Relaxed structures: I41/amd TiO2(112) on P-43m Cu3TaS4(100)

2 cells of TiO2(112) on 2 of Cu3TaS4(100), with [1-31] along [011]; the film is strained by +1.8% and −0.2% in the plane and −0.9% along its normal. The learned potential PET-MAD placed the film on the substrate, for up to three pairs of terminations. DFT then relaxed up to 6 Å on each side of the interface, with the rest of the substrate held and the rest of the film rigid, and the same atoms of each slab alone.

The interface (24 Cu, 64 O, 32 S, 8 Ta and 32 Ti atoms), relaxed in r2SCAN+rVV10:
160
Lattice="5.4481 5.4481 0 -5.4481 5.4481 0 0 0 53.76" pbc="T T F"
Cu 2.723 2.725 6.968
S 1.382 1.383 8.131
S -1.34 4.108 8.126
S 1.344 6.791 8.122
S -1.38 9.514 8.129
Ta -2.722 2.724 9.31
Ta 2.726 2.725 9.5
Cu 0.003 2.796 9.46
Cu 2.644 5.447 9.46
Cu -2.652 5.451 9.459
Cu 0 8.092 9.461
S 4.034 6.858 10.704
S 1.412 9.481 10.705
S 1.392 4.053 10.82
S -1.396 6.84 10.821
Cu 2.724 8.171 12.112
Cu 2.723 2.724 12.19
S 1.391 1.391 13.539
S -1.391 4.057 13.539
S 4.057 4.057 13.539
S 1.391 6.839 13.539
Ta -2.724 2.724 14.872
Cu 0 2.724 14.872
Ta 2.724 2.724 14.872
Cu -2.724 5.448 14.872
Cu 2.724 5.448 14.872
Cu 0 8.172 14.872
S -1.391 1.391 16.205
S -4.057 4.057 16.205
S 1.391 4.057 16.205
S -1.391 6.839 16.205
Cu -2.724 2.724 17.596
Cu 2.724 2.724 17.596
S 1.391 1.391 18.987
S -1.391 4.057 18.987
S 4.057 4.057 18.987
S 1.391 6.839 18.987
Ta -2.724 2.724 20.32
Cu 0 2.724 20.32
Ta 2.724 2.724 20.32
Cu -2.724 5.448 20.32
Cu 2.724 5.448 20.32
Cu 0 8.172 20.32
S -1.391 1.391 21.653
S -4.057 4.057 21.653
S 1.391 4.057 21.653
S -1.391 6.839 21.653
Cu 2.7 8.155 23.03
Cu -2.701 8.193 23.056
S -1.413 4.047 24.347
S -3.963 6.81 24.404
S 1.37 6.848 24.397
S 4.007 4.085 24.454
Cu 0.012 2.67 25.529
Ta -2.718 2.719 25.743
Cu 2.572 5.413 25.709
Cu 0.009 8.206 25.697
Cu -2.643 5.43 25.761
Ta -2.709 8.151 25.824
S -1.285 1.339 26.931
S -1.285 6.845 27.022
S 1.385 9.498 27.007
S 1.295 4.005 27.057
Cu -0.892 3.354 27.822
O 3.867 4.763 28.929
O -4.318 6.184 28.925
O 1.159 6.196 28.929
O -1.553 4.7 28.957
Ti -0.442 0.52 29.811
Ti -3.191 4.986 29.821
Ti 2.301 4.964 29.81
Ti -0.394 6.019 29.809
O 0.424 4.794 30.821
O -2.305 6.19 30.782
O 3.155 6.162 30.827
O 0.448 10.23 30.818
O -0.283 2.131 31.006
O -2.996 3.391 31.04
O 2.449 3.392 31.031
O -0.271 7.561 31.029
Ti -1.926 2.135 32.062
Ti 0.792 3.376 32.059
Ti -1.937 7.581 32.066
Ti 0.803 8.81 32.078
O 1.756 2.045 33.013
O -0.958 3.442 33.028
O 1.758 7.494 33.023
O -0.965 8.895 33.019
O -4.333 4.758 33.417
O 1.114 4.763 33.414
O -1.612 6.183 33.409
O 3.843 6.189 33.422
Ti -0.611 4.795 34.367
Ti -3.336 6.15 34.365
Ti 2.112 6.15 34.365
Ti -0.611 10.243 34.367
O 0.391 0.701 35.339
O -2.341 4.782 35.325
O 3.107 4.782 35.325
O 0.391 6.149 35.339
O -0.297 3.437 35.717
O -3.027 7.522 35.705
O 2.421 7.522 35.705
O -0.297 8.885 35.717
Ti 0.699 2.071 36.678
Ti -2.026 3.426 36.677
Ti 3.422 3.426 36.677
Ti 0.699 7.519 36.678
O -1.031 2.058 37.637
O -1.032 7.506 37.637
O 1.7 3.425 37.651
O 1.7 8.873 37.651
O -1.718 4.798 38.017
O 3.73 4.798 38.017
O -4.436 6.161 38.029
O 1.012 6.161 38.029
Ti -3.44 4.795 38.99
Ti 2.008 4.795 38.99
Ti -0.717 6.15 38.989
Ti 4.731 6.15 38.989
O 0.278 4.782 39.949
O 0.278 10.23 39.949
O -2.438 6.149 39.963
O 3.01 6.149 39.963
O -0.408 2.074 40.329
O -3.126 3.437 40.341
O 2.322 3.437 40.341
O -0.408 7.522 40.329
Ti 0.593 3.426 41.3
Ti -2.13 7.519 41.302
Ti 3.318 7.519 41.302
Ti 0.593 8.874 41.3
O 1.602 2.035 42.249
O 1.602 7.483 42.249
O -1.119 3.461 42.255
O -1.119 8.909 42.255
O -4.491 4.78 42.632
O 0.957 4.78 42.632
O -1.765 6.173 42.637
O 3.683 6.173 42.637
Ti -0.786 4.88 43.593
Ti 4.662 4.88 43.593
Ti -3.51 6.066 43.593
Ti 1.938 6.066 43.593
O 0.275 0.707 44.619
O -2.45 4.793 44.618
O 2.998 4.793 44.618
O 0.275 6.155 44.619
O -0.358 3.498 44.855
O -3.081 7.452 44.853
O 2.367 7.452 44.853
O -0.358 8.946 44.855
Ti 0.49 2.294 45.843
Ti -2.234 3.206 45.842
Ti 0.49 7.742 45.843
Ti -2.234 8.654 45.842
O -1.023 2.162 46.83
O 1.7 3.339 46.829
O -1.023 7.61 46.83
O 1.7 8.787 46.829

The strained slab of I41/amd TiO2(112) alone (64 O and 32 Ti atoms), relaxed in r2SCAN+rVV10:
96
Lattice="5.4481 5.4481 0 -5.4481 5.4481 0 0 0 32" pbc="T T F"
O -1.679 4.907 6.998
O 3.769 4.908 6.998
O -4.401 6.055 7.001
O 1.047 6.055 7.001
Ti -0.469 0.502 7.979
Ti -3.193 5.008 7.979
Ti 2.255 5.008 7.979
Ti -0.469 5.95 7.979
O 0.36 4.754 8.991
O -2.363 6.199 8.997
O 3.085 6.199 8.997
O 0.36 10.202 8.991
O -0.277 2.09 9.197
O -2.999 3.419 9.197
O 2.449 3.419 9.197
O -0.277 7.538 9.197
Ti -1.925 2.145 10.237
Ti 0.799 3.364 10.236
Ti -1.925 7.593 10.237
Ti 0.799 8.812 10.236
O 1.768 2.059 11.196
O -0.954 3.446 11.199
O 1.768 7.508 11.196
O -0.954 8.894 11.199
O -4.324 4.768 11.577
O 1.124 4.768 11.577
O -1.596 6.194 11.585
O 3.852 6.194 11.585
Ti -0.596 4.8 12.535
Ti -3.321 6.155 12.533
Ti 2.127 6.155 12.533
Ti -0.596 10.248 12.535
O 0.406 0.706 13.507
O -2.326 4.787 13.493
O 3.122 4.787 13.493
O 0.406 6.154 13.507
O -0.282 3.442 13.885
O -3.012 7.527 13.873
O 2.436 7.527 13.873
O -0.282 8.89 13.885
Ti 0.714 2.076 14.847
Ti -2.011 3.431 14.845
Ti 0.714 7.524 14.847
Ti -2.011 8.879 14.845
O -1.016 2.063 15.805
O 1.716 3.43 15.819
O -1.016 7.511 15.805
O 1.716 8.878 15.819
O -1.702 4.803 16.185
O 3.746 4.803 16.185
O -4.42 6.166 16.197
O 1.028 6.166 16.197
Ti -0.702 0.707 17.157
Ti -3.425 4.8 17.159
Ti 2.023 4.8 17.159
Ti -0.701 6.155 17.157
O 0.293 4.787 18.117
O -2.423 6.154 18.131
O 3.025 6.154 18.131
O 0.293 10.235 18.117
O -0.393 2.079 18.497
O -3.111 3.442 18.509
O 2.337 3.442 18.509
O -0.393 7.527 18.497
Ti 0.608 3.431 19.469
Ti -2.115 7.524 19.471
Ti 3.333 7.524 19.471
Ti 0.608 8.879 19.469
O 1.617 2.04 20.417
O -1.104 3.466 20.423
O 1.617 7.488 20.417
O -1.104 8.914 20.423
O -4.476 4.785 20.8
O 0.973 4.785 20.8
O -1.75 6.178 20.805
O 3.698 6.178 20.805
Ti -0.77 4.885 21.761
Ti 4.678 4.885 21.761
Ti -3.495 6.071 21.762
Ti 1.953 6.071 21.762
O 0.29 0.712 22.787
O -2.435 4.799 22.786
O 3.013 4.798 22.786
O 0.29 6.16 22.787
O -0.343 3.503 23.023
O -3.066 7.457 23.021
O 2.382 7.457 23.021
O -0.343 8.951 23.023
Ti 0.505 2.299 24.011
Ti -2.219 3.211 24.01
Ti 0.505 7.747 24.011
Ti -2.219 8.659 24.01
O -1.008 2.167 24.998
O 1.715 3.345 24.997
O -1.008 7.615 24.998
O 1.715 8.793 24.997
